Relaxed structures: Fm-3m Au(100) on Pm-3m TlBr(110)

8 cells of Au(100) on 3 of TlBr(110), with [011] along [1-10]; the film is strained by +2.0% and −3.9% in the plane and +1.4% along its normal. The learned potential PET-MAD placed the film on the substrate, for up to three pairs of terminations. DFT then relaxed up to 6 Å on each side of the interface, with the rest of the substrate held and the rest of the film rigid, and the same atoms of each slab alone.

The interface (Au48Br21Tl21), relaxed in r2SCAN+rVV10:
90
Lattice="0 5.5893 0 -11.8568 0 0 0 0 43.2" pbc="T T F"
Br -9.898 2.802 6.603
Br -5.946 2.802 6.603
Br -1.994 2.802 6.603
Tl -7.921 5.584 6.597
Tl -3.969 5.584 6.597
Tl -0.016 5.584 6.597
Br -9.891 0.004 9.34
Br -5.939 0.004 9.34
Br -1.987 0.004 9.34
Tl -7.91 2.798 9.348
Tl -3.958 2.798 9.348
Tl -0.005 2.798 9.348
Tl -7.904 0 12.22
Tl -3.952 0 12.22
Tl 0 0 12.22
Br -9.881 2.795 12.22
Br -5.928 2.795 12.22
Br -1.976 2.795 12.22
Br -9.881 0 15.015
Br -5.928 0 15.015
Br -1.976 0 15.015
Tl -7.904 2.795 15.015
Tl -3.952 2.795 15.015
Tl 0 2.795 15.015
Tl -7.904 0 17.809
Tl -3.952 0 17.809
Tl 0 0 17.809
Br -9.881 2.795 17.809
Br -5.928 2.795 17.809
Br -1.976 2.795 17.809
Tl -7.893 2.791 20.616
Tl -3.963 2.789 20.611
Tl 0.001 2.787 20.611
Br -9.879 5.583 20.611
Br -5.931 5.584 20.613
Br -1.98 5.583 20.61
Br -9.916 2.785 23.373
Br -5.92 2.786 23.413
Br -1.951 2.783 23.367
Tl -7.931 5.586 23.39
Tl -3.929 5.58 23.395
Tl -0.012 5.579 23.514
Au -10.398 2.769 26.118
Au -1.554 2.768 26.11
Au -7.451 2.768 26.216
Au -4.517 2.767 26.199
Au -10.396 5.564 26.171
Au -7.45 5.563 26.24
Au -4.52 5.562 26.232
Au -1.567 5.563 26.16
Au -8.967 1.38 28.248
Au -3.001 1.379 28.234
Au -0.057 1.385 28.18
Au -8.967 4.158 28.248
Au -3.001 4.154 28.234
Au -0.057 4.153 28.181
Au -5.98 1.374 28.284
Au -5.98 4.161 28.284
Au -10.447 2.769 30.309
Au -7.476 2.767 30.323
Au -4.488 2.767 30.322
Au -1.526 2.767 30.306
Au -10.454 5.564 30.284
Au -7.484 5.562 30.311
Au -4.481 5.561 30.308
Au -1.522 5.562 30.28
Au -8.95 1.369 32.365
Au -5.986 1.369 32.365
Au -3.022 1.369 32.365
Au -0.057 1.369 32.365
Au -8.95 4.163 32.365
Au -5.986 4.163 32.365
Au -3.022 4.163 32.365
Au -0.057 4.163 32.365
Au -10.435 2.759 34.463
Au -7.471 2.759 34.463
Au -4.507 2.759 34.463
Au -1.542 2.759 34.463
Au -10.435 5.553 34.463
Au -7.471 5.553 34.463
Au -4.507 5.553 34.463
Au -1.542 5.553 34.463
Au -8.952 1.363 36.541
Au -5.988 1.363 36.541
Au -3.024 1.363 36.541
Au -0.059 1.363 36.541
Au -8.952 4.158 36.541
Au -5.988 4.158 36.541
Au -3.024 4.158 36.541
Au -0.059 4.158 36.541

The strained slab of Fm-3m Au(100) alone (Au48), relaxed in r2SCAN+rVV10:
48
Lattice="0 5.5893 0 -11.8568 0 0 0 0 24" pbc="T T F"
Au -10.434 2.766 6.881
Au -7.469 2.765 6.882
Au -4.5 2.765 6.881
Au -1.539 2.765 6.88
Au -10.434 5.56 6.881
Au -7.47 5.56 6.882
Au -4.501 5.559 6.881
Au -1.54 5.56 6.88
Au -8.952 1.368 8.919
Au -5.986 1.367 8.918
Au -3.022 1.367 8.921
Au -0.059 1.368 8.92
Au -8.952 4.162 8.919
Au -5.986 4.162 8.917
Au -3.022 4.162 8.921
Au -0.059 4.162 8.92
Au -10.434 2.765 10.988
Au -7.47 2.766 10.987
Au -4.507 2.765 10.988
Au -1.542 2.765 10.989
Au -10.434 5.56 10.988
Au -7.469 5.561 10.987
Au -4.507 5.56 10.988
Au -1.542 5.56 10.989
Au -8.954 1.368 13.044
Au -5.989 1.368 13.044
Au -3.025 1.368 13.044
Au -0.061 1.368 13.044
Au -8.954 4.162 13.044
Au -5.989 4.162 13.044
Au -3.025 4.162 13.044
Au -0.061 4.162 13.044
Au -10.439 2.758 15.142
Au -7.474 2.758 15.142
Au -4.51 2.758 15.142
Au -1.546 2.758 15.142
Au -10.439 5.553 15.142
Au -7.474 5.553 15.142
Au -4.51 5.553 15.142
Au -1.546 5.553 15.142
Au -8.956 1.362 17.22
Au -5.991 1.362 17.22
Au -3.027 1.362 17.22
Au -0.063 1.362 17.22
Au -8.956 4.157 17.22
Au -5.991 4.157 17.22
Au -3.027 4.157 17.22
Au -0.063 4.157 17.22
